Relaxed point defects in Lu3Al5O12 (Ia-3d)

Each is one defect in a periodic cell, named by the atoms that it adds and removes. Nearby atoms may have rearranged, and its site needn't be the most stable one. Unless it was free, the lattice is the bulk crystal's, which may come from another functional.

One interstitial Sc atom (Al20Lu12O48Sc, charge +3), loosely relaxed in r2SCAN:
81
Lattice="5.9488 5.9488 -5.9488 5.9488 5.9488 5.9488 5.9488 -5.9488 -5.9488" pbc="T T T"
O 11.577 0.688 -10.055
Al 10.379 -0.176 -9.084
O 13.117 2.574 -8.581
O 9.448 1.208 -8.379
Sc 11.427 1.776 -7.855
O 8.362 3.274 -7.17
O 7.727 -0.336 -6.608
O 6.547 -4.203 -6.352
O 12.581 4.167 -6.203
Al 8.898 -1.507 -5.986
O 11.108 1.655 -6.015
Al 8.949 4.447 -5.981
Lu 8.863 1.477 -5.863
Lu 14.89 4.441 -5.867
Al 11.883 5.945 -5.864
O 6.547 1.755 -5.558
O 7.711 5.564 -5.366
O 10.084 -0.454 -5.255
O 13.672 6.321 -5.301
O 8.295 -2.663 -4.803
O 14.251 2.553 -4.737
O 9.516 3.388 -4.719
Lu 5.97 -2.946 -4.639
Lu 11.892 2.981 -4.473
Al 5.931 2.954 -4.446
O 6.305 -0.64 -4.239
O 12.25 0.552 -4.095
O 11.54 5.34 -4.135
O 8.624 1.267 -3.644
O 15.156 4.669 -3.638
O 9.247 7.108 -3.601
O 4.77 2.302 -3.293
O 7.126 3.587 -3.309
O 13.102 8.281 -3.321
Al 7.445 0.163 -3.184
Lu 4.38 0.062 -3.056
Lu 7.515 5.775 -3.098
Al 8.962 2.986 -2.962
Al 10.404 5.947 -2.953
Lu 13.362 5.944 -2.968
Lu 10.416 -0.014 -2.945
O 4.91 -2.29 -2.604
O 10.684 2.319 -2.625
O 13.089 3.586 -2.627
O 8.369 -1.192 -2.43
O 2.59 1.175 -2.326
O 9.295 4.731 -2.314
Al 6.602 -1.743 -1.972
O 6.305 0.229 -1.843
O 5.549 5.429 -1.801
O 11.528 6.606 -1.783
Lu 5.905 3.046 -1.466
Al 11.887 2.951 -1.538
Lu 11.879 8.918 -1.471
O 8.254 2.577 -1.221
O 3.602 3.337 -1.24
O 9.511 8.61 -1.219
O 7.603 6.356 -0.683
O 4.188 -0.355 -0.616
O 10.111 0.324 -0.605
O 11.277 4.178 -0.427
Al 11.862 5.951 -0.065
Al 8.864 7.437 -0.057
Lu 2.976 1.462 -0.039
Al 8.914 1.483 -0.007
Lu 8.895 4.462 -0.023
Al 5.916 5.863 0.172
O 5.363 1.768 0.3
O 6.573 4.156 0.369
O 11.264 10.143 0.437
O 10.075 6.295 0.559
O 9.556 2.646 1.178
Al 5.95 2.938 1.492
O 8.572 4.738 2.367
O 4.745 3.568 2.616
Al 3.026 2.934 2.907
Al 8.88 2.993 2.927
Al 7.426 5.902 3.031
Al 8.868 8.864 2.974
O 6.29 5.256 4.201
Al 5.955 5.935 5.919

One interstitial Sc atom (Al20Lu12O48Sc, charge +1, atomic moments summing to 1.7 μB), loosely relaxed in r2SCAN:
81
Lattice="5.9488 5.9488 -5.9488 5.9488 5.9488 5.9488 5.9488 -5.9488 -5.9488" pbc="T T T"
O 11.567 0.491 -10.096
Al 10.398 -0.018 -8.896
Al 14.936 3.047 -8.845
O 13.06 2.509 -8.614
O 9.282 1.199 -8.296
Al 11.869 2.989 -7.423
O 8.28 3.316 -7.133
O 7.721 -0.371 -6.558
O 11.268 1.773 -6.305
O 12.54 4.157 -6.294
O 6.439 -4.152 -6.232
Al 8.957 4.44 -5.965
Al 17.772 5.879 -6.012
Al 8.932 -1.492 -5.95
Al 11.848 -0.006 -5.887
Lu 8.915 1.475 -5.935
Lu 14.852 4.462 -5.933
Al 11.936 5.912 -5.944
O 6.578 1.768 -5.592
O 7.76 5.613 -5.471
O 10.1 -0.362 -5.28
O 13.666 6.301 -5.312
O 8.418 -2.677 -4.759
O 14.242 2.628 -4.74
O 9.554 3.327 -4.743
Lu 5.675 -2.677 -4.46
Al 5.948 2.957 -4.469
Lu 11.904 2.963 -4.449
Sc 7.476 7.334 -4.394
O 6.314 -0.575 -4.182
O 12.238 0.627 -4.164
O 11.539 5.32 -4.17
O 8.573 1.194 -3.599
O 15.221 4.763 -3.622
O 9.264 7.115 -3.443
O 4.748 2.364 -3.341
O 7.173 3.526 -3.344
O 13.096 8.29 -3.324
Lu 4.455 0.036 -3.002
Al 7.446 0.013 -2.965
Lu 10.405 0.01 -2.974
Al 8.968 2.916 -2.964
Al 14.873 3.016 -3.016
Lu 13.386 5.951 -2.971
Al 10.429 5.912 -2.945
Al 14.83 8.919 -2.938
O 4.683 -2.324 -2.556
O 10.718 2.312 -2.607
O 13.096 3.591 -2.6
Lu 7.433 5.581 -2.586
O 2.596 1.216 -2.413
O 8.581 -1.175 -2.349
O 9.374 4.66 -2.312
O 6.321 0.613 -1.769
O 11.551 6.592 -1.779
O 5.495 5.295 -1.686
Lu 5.996 2.943 -1.477
Al 11.886 2.983 -1.477
Lu 11.914 8.906 -1.479
O 3.615 3.401 -1.262
O 8.316 2.582 -1.192
O 9.532 8.582 -1.166
O 4.241 -0.428 -0.652
O 10.097 0.332 -0.61
O 7.696 6.33 -0.54
O 11.253 4.235 -0.409
Lu 3.256 1.488 -0.334
Al 8.915 1.468 0.013
Lu 8.87 4.46 0.03
Al 11.896 5.989 -0.03
Al 8.925 7.449 0.027
O 11.284 10.095 0.345
O 5.358 1.754 0.37
O 6.547 4.17 0.396
O 10.123 6.319 0.621
O 9.509 2.608 1.219
Al 5.948 2.964 1.509
O 8.546 4.743 2.364
O 4.77 3.587 2.649
Al 7.419 5.94 2.961
O 6.287 5.332 4.156

One interstitial Sc atom (Al20Lu12O48Sc, charge -1), loosely relaxed in r2SCAN:
81
Lattice="5.9488 5.9488 -5.9488 5.9488 5.9488 5.9488 5.9488 -5.9488 -5.9488" pbc="T T T"
O 11.487 0.618 -10.066
Al 10.783 -0.895 -9.29
O 13.036 2.379 -8.517
O 9.145 1.257 -8.221
Sc 11.113 1.493 -8.136
Al 12.254 3.89 -7.814
O 8.267 3.382 -7.133
O 7.707 -0.349 -6.606
O 6.561 -4.138 -6.258
O 11.189 1.731 -6.168
O 12.603 4.264 -6.162
Al 8.912 -1.473 -5.994
Lu 14.874 4.466 -5.959
Al 8.963 4.46 -5.947
Lu 8.813 1.49 -5.849
O 6.534 1.889 -5.606
O 10.103 -0.4 -5.297
O 7.722 5.577 -5.342
O 13.689 6.4 -5.284
O 8.309 -2.596 -4.757
O 14.201 2.537 -4.771
O 9.573 3.335 -4.741
Lu 6.007 -2.72 -4.543
Lu 11.898 2.979 -4.514
O 6.298 -0.426 -4.377
Al 5.918 3.074 -4.371
O 11.549 5.386 -4.168
O 12.273 0.57 -4.146
O 15.082 4.672 -3.686
O 8.578 1.099 -3.568
O 9.223 7.121 -3.595
O 4.682 2.152 -3.414
O 13.066 8.363 -3.355
O 7.346 3.408 -3.325
Lu 4.533 -0.002 -2.99
Lu 10.396 -0.032 -2.974
Lu 7.51 5.699 -3.047
Al 10.427 5.981 -2.979
Lu 13.436 5.963 -2.977
Al 8.932 8.893 -2.974
Al 7.342 -0.084 -2.949
Al 9.012 2.876 -2.941
O 4.672 -2.5 -2.574
O 10.736 2.282 -2.636
O 13.085 3.552 -2.631
O 9.363 4.725 -2.365
O 8.632 -1.221 -2.293
O 2.592 1.177 -2.279
O 11.55 6.65 -1.816
O 6.385 0.839 -1.715
O 5.544 5.484 -1.701
Lu 5.951 2.989 -1.566
Al 11.897 2.954 -1.511
Lu 11.89 8.962 -1.48
O 3.584 3.348 -1.251
O 8.411 2.644 -1.169
O 9.51 8.54 -1.217
O 7.684 6.262 -0.653
O 4.221 -0.363 -0.619
O 10.134 0.394 -0.593
O 11.28 4.206 -0.445
Al 11.859 6.057 -0.092
Al 11.89 0.04 -0.018
Al 5.983 0.11 0.044
Lu 2.98 1.489 -0.012
Al 8.966 1.525 0.047
Lu 8.928 4.469 -0.011
Al 8.868 7.411 -0.048
Al 5.946 5.917 0.101
O 6.561 4.155 0.332
O 11.209 10.156 0.283
O 5.247 1.81 0.375
O 10.086 6.293 0.51
O 9.568 2.675 1.231
Al 5.916 2.992 1.469
O 8.586 4.777 2.358
O 4.73 3.581 2.612
Al 8.872 8.827 2.935
Al 8.821 3.016 2.973
Al 7.449 5.94 3.002
O 6.304 5.35 4.186

One interstitial Sc atom (Al20Lu12O48Sc, charge -3, atomic moments summing to 1.4 μB), loosely relaxed in r2SCAN:
81
Lattice="5.9488 5.9488 -5.9488 5.9488 5.9488 5.9488 5.9488 -5.9488 -5.9488" pbc="T T T"
O 11.484 0.539 -10.064
Al 10.775 -0.934 -9.247
O 13.033 2.431 -8.526
O 10.57 3.458 -8.422
O 9.114 1.274 -8.21
Sc 11.127 1.486 -8.165
Al 12.218 3.903 -7.804
O 11.394 -0.481 -7.602
O 8.234 3.397 -7.116
O 7.727 -0.355 -6.646
O 6.544 -4.14 -6.255
O 11.19 1.713 -6.159
O 12.609 4.267 -6.164
Al 8.914 -1.48 -5.999
Lu 14.879 4.467 -5.961
Al 5.947 -5.907 -5.935
Lu 8.828 1.495 -5.863
Al 8.964 4.465 -5.943
O 6.539 1.883 -5.649
O 7.729 5.579 -5.352
O 10.085 -0.405 -5.271
O 13.688 6.388 -5.289
O 8.323 -2.59 -4.761
O 14.207 2.546 -4.772
O 9.615 3.338 -4.761
Lu 5.928 -2.636 -4.508
Lu 11.896 2.964 -4.527
O 6.411 -0.356 -4.422
Al 5.915 3.048 -4.385
O 11.562 5.39 -4.175
O 12.265 0.579 -4.132
O 15.08 4.665 -3.689
O 8.615 1.106 -3.565
O 9.236 7.128 -3.577
O 4.677 2.139 -3.436
O 7.389 3.351 -3.437
O 13.047 8.358 -3.349
Lu 4.535 -0.07 -3.085
Lu 10.393 -0.029 -2.971
Al 9.033 2.887 -2.953
Lu 7.476 5.657 -2.961
Al 10.428 5.977 -2.994
Lu 13.444 5.968 -2.979
Al 8.907 8.894 -2.984
Al 7.354 -0.067 -2.945
O 10.754 2.283 -2.637
O 13.091 3.541 -2.646
O 9.405 4.708 -2.377
O 8.632 -1.214 -2.292
O 2.573 1.169 -2.276
O 11.557 6.654 -1.838
O 6.405 0.836 -1.707
Lu 6.054 3.052 -1.569
Al 11.913 2.954 -1.507
Lu 11.886 8.968 -1.477
O 3.572 3.342 -1.259
O 8.443 2.618 -1.184
O 9.503 8.555 -1.22
O 4.227 -0.359 -0.602
O 10.132 0.38 -0.589
O 7.666 6.306 -0.62
O 11.3 4.232 -0.492
Al 11.873 6.054 -0.118
Al 5.974 0.132 0.028
Lu 2.977 1.494 -0.01
Al 8.965 1.512 0.046
Lu 8.94 4.467 -0.005
Al 8.872 7.425 -0.049
Al 5.932 5.921 0.104
O 11.206 10.147 0.286
O 5.245 1.816 0.391
O 6.552 4.178 0.387
O 10.107 6.326 0.471
O 9.541 2.621 1.258
Al 5.901 2.998 1.478
O 8.523 4.753 2.367
O 4.719 3.587 2.625
Al 8.889 8.799 2.942
Al 8.809 3.013 2.99
Al 7.435 5.937 3.016
O 6.288 5.354 4.2

One interstitial Sc atom (Al20Lu12O48Sc, charge -2, atomic moments summing to 0.7 μB), relaxed in r2SCAN:
81
Lattice="5.9488 5.9488 -5.9488 5.9488 5.9488 5.9488 5.9488 -5.9488 -5.9488" pbc="T T T"
O 11.486 0.591 -10.05
Al 10.784 -0.909 -9.264
O 13.031 2.411 -8.521
O 9.138 1.282 -8.225
Sc 11.129 1.484 -8.13
Al 12.245 3.904 -7.821
O 11.382 -0.465 -7.609
O 8.257 3.393 -7.127
O 7.717 -0.351 -6.616
O 6.557 -4.139 -6.253
O 11.176 1.726 -6.16
O 12.605 4.266 -6.169
Al 8.919 -1.476 -5.995
Lu 14.879 4.468 -5.955
Al 5.956 -5.915 -5.945
Lu 8.819 1.494 -5.856
Al 8.966 4.463 -5.944
Al 11.871 -0.023 -5.837
O 6.523 1.867 -5.637
O 10.092 -0.409 -5.266
O 7.729 5.575 -5.344
O 13.701 6.394 -5.287
O 8.305 -2.587 -4.752
O 14.207 2.553 -4.761
O 9.614 3.338 -4.759
Lu 5.993 -2.709 -4.547
Lu 11.898 2.977 -4.524
O 6.298 -0.408 -4.391
Al 5.924 3.058 -4.388
O 11.566 5.394 -4.179
O 12.271 0.58 -4.136
O 15.087 4.672 -3.675
O 8.594 1.081 -3.583
O 9.229 7.125 -3.583
O 4.678 2.17 -3.426
O 7.389 3.342 -3.438
O 13.062 8.367 -3.352
Al 7.341 -0.085 -2.952
Lu 4.521 0.016 -2.999
Lu 10.394 -0.038 -2.969
Al 9.029 2.865 -2.961
Lu 7.481 5.632 -2.966
Al 10.429 5.979 -2.998
Lu 13.445 5.972 -2.975
Al 8.919 8.885 -2.964
O 4.669 -2.496 -2.568
O 10.747 2.271 -2.64
O 13.083 3.553 -2.637
O 9.408 4.7 -2.382
O 8.634 -1.22 -2.283
O 2.585 1.18 -2.277
O 11.553 6.645 -1.831
O 6.383 0.841 -1.721
Lu 6.055 3.051 -1.564
Al 11.9 2.95 -1.513
Lu 11.893 8.964 -1.478
O 8.425 2.587 -1.2
O 3.572 3.339 -1.247
O 9.511 8.545 -1.206
O 4.224 -0.355 -0.618
O 10.149 0.382 -0.582
O 7.643 6.329 -0.638
O 11.295 4.207 -0.458
Lu 8.85 4.471 -0.094
Al 11.843 6.047 -0.109
Al 5.987 0.126 0.032
Lu 2.988 1.494 0.006
Al 8.865 7.421 -0.036
Al 8.984 1.519 0.05
O 11.214 10.151 0.291
O 5.257 1.813 0.385
O 6.547 4.182 0.389
O 10.069 6.281 0.494
O 9.563 2.682 1.221
Al 5.903 2.993 1.482
O 8.58 4.779 2.372
O 4.72 3.576 2.628
Al 8.823 3.024 2.971
Al 7.446 5.939 3.007
Al 8.876 8.827 2.952
O 6.303 5.349 4.193

One interstitial Sc atom (Al20Lu12O48Sc, atomic moments summing to 0.6 μB), loosely relaxed in r2SCAN:
81
Lattice="5.9488 5.9488 -5.9488 5.9488 5.9488 5.9488 5.9488 -5.9488 -5.9488" pbc="T T T"
O 11.534 0.565 -10.071
Al 10.797 -0.92 -9.393
O 13.046 2.335 -8.522
O 9.129 1.254 -8.224
Sc 11.084 1.47 -8.154
Al 12.261 3.856 -7.82
O 8.259 3.391 -7.135
O 7.706 -0.366 -6.614
O 6.563 -4.123 -6.258
O 11.194 1.702 -6.197
O 12.603 4.246 -6.172
Al 5.968 -5.885 -5.958
Al 8.916 -1.477 -5.997
Lu 8.827 1.483 -5.869
Al 8.959 4.466 -5.947
Lu 14.849 4.47 -5.946
O 6.552 1.854 -5.651
O 10.104 -0.397 -5.309
O 7.746 5.608 -5.331
O 13.687 6.391 -5.292
O 14.199 2.539 -4.763
O 8.318 -2.59 -4.748
O 9.544 3.327 -4.741
Lu 6.026 -2.681 -4.542
Lu 11.885 2.963 -4.517
O 6.286 -0.408 -4.382
Al 5.962 2.932 -4.406
O 11.551 5.364 -4.178
O 12.262 0.564 -4.141
O 15.092 4.657 -3.67
O 8.532 1.129 -3.571
O 9.272 7.154 -3.58
O 4.699 2.21 -3.389
O 7.255 3.51 -3.33
O 13.056 8.367 -3.34
Al 7.336 -0.098 -2.952
Lu 4.523 -0.001 -2.987
Lu 10.38 0.004 -2.968
Al 8.967 2.909 -2.956
Lu 7.573 5.836 -3.004
Al 10.447 5.972 -2.987
Lu 13.434 5.95 -2.979
Al 8.955 8.919 -2.97
O 4.676 -2.519 -2.581
O 10.704 2.295 -2.633
O 13.07 3.547 -2.636
O 9.348 4.74 -2.376
O 8.637 -1.21 -2.286
O 2.596 1.169 -2.287
O 5.567 5.416 -1.787
O 11.557 6.648 -1.826
O 6.367 0.82 -1.724
Lu 5.952 2.967 -1.52
Al 11.878 2.957 -1.514
Lu 11.894 8.982 -1.483
O 8.378 2.648 -1.18
O 3.584 3.333 -1.244
O 9.535 8.57 -1.195
O 7.685 6.271 -0.653
O 4.226 -0.368 -0.626
O 10.144 0.375 -0.575
O 11.265 4.214 -0.449
Al 11.856 6.034 -0.116
Al 5.978 0.094 0.043
Lu 2.994 1.491 -0.014
Al 8.962 1.521 0.032
Lu 8.932 4.474 -0.003
Al 8.873 7.421 -0.042
Al 5.944 5.905 0.091
O 6.56 4.157 0.333
O 5.264 1.808 0.38
O 10.089 6.307 0.522
O 11.237 10.18 0.48
O 9.568 2.663 1.225
Al 5.916 2.999 1.479
O 8.58 4.773 2.358
O 4.741 3.608 2.62
Al 8.817 3.016 2.971
Al 7.438 5.931 3.011
Al 8.848 8.828 2.95
O 6.291 5.337 4.212

One interstitial Sc atom (Al20Lu12O48Sc, charge +2, atomic moments summing to 0.8 μB), loosely relaxed in r2SCAN:
81
Lattice="5.9488 5.9488 -5.9488 5.9488 5.9488 5.9488 5.9488 -5.9488 -5.9488" pbc="T T T"
O 11.538 0.66 -10.06
Al 10.351 -0.197 -9.063
O 13.141 2.632 -8.63
O 9.387 1.174 -8.393
Sc 11.448 1.719 -7.894
O 8.361 3.293 -7.173
O 7.738 -0.331 -6.621
O 6.536 -4.2 -6.343
O 12.588 4.174 -6.198
Al 8.902 -1.505 -5.999
O 11.133 1.62 -5.995
Al 8.938 4.457 -5.971
Lu 8.905 1.491 -5.891
Lu 14.889 4.438 -5.875
Al 11.882 5.95 -5.869
O 6.558 1.772 -5.579
O 7.705 5.579 -5.367
O 13.672 6.325 -5.304
O 10.08 -0.471 -5.241
O 8.307 -2.655 -4.818
O 14.247 2.542 -4.738
O 9.522 3.394 -4.723
Lu 5.978 -2.915 -4.617
Lu 11.879 2.968 -4.488
Al 5.94 2.954 -4.449
O 6.335 -0.602 -4.264
O 12.253 0.542 -4.07
O 11.534 5.344 -4.143
O 8.624 1.279 -3.653
O 15.141 4.648 -3.65
O 9.261 7.124 -3.603
O 4.772 2.296 -3.302
O 7.125 3.593 -3.313
O 13.098 8.288 -3.321
Al 7.456 0.168 -3.174
Lu 4.403 0.037 -3.063
Al 8.946 3.008 -2.968
Lu 7.481 5.838 -3.048
Al 10.398 5.945 -2.958
Lu 13.357 5.948 -2.97
Lu 10.413 -0.001 -2.943
O 4.92 -2.253 -2.642
O 10.674 2.328 -2.621
O 13.083 3.572 -2.633
O 8.388 -1.167 -2.411
O 2.599 1.161 -2.328
O 9.295 4.74 -2.301
Al 6.589 -1.767 -1.967
O 6.311 0.224 -1.84
O 5.505 5.353 -1.782
O 11.526 6.605 -1.787
Al 11.883 2.953 -1.535
Lu 5.9 3.077 -1.479
Lu 11.888 8.92 -1.469
O 8.25 2.575 -1.222
O 3.585 3.324 -1.249
O 9.507 8.6 -1.217
O 4.186 -0.353 -0.607
O 10.107 0.327 -0.606
O 7.629 6.315 -0.625
O 11.29 4.187 -0.426
Al 11.877 5.962 -0.067
Lu 2.973 1.465 -0.036
Al 8.914 1.487 -0.004
Lu 8.895 4.459 -0.031
Al 8.874 7.426 -0.047
Al 11.895 11.884 -0.01
Al 5.918 5.864 0.187
O 5.36 1.775 0.294
O 6.572 4.151 0.381
O 11.255 10.133 0.428
O 10.093 6.293 0.564
O 9.559 2.643 1.18
Al 5.946 2.937 1.493
O 8.573 4.733 2.369
O 4.746 3.572 2.622
Al 3.025 2.947 2.901
Al 8.895 2.986 2.936
Al 7.43 5.886 3.045
Al 8.864 8.85 2.969
O 6.284 5.257 4.213
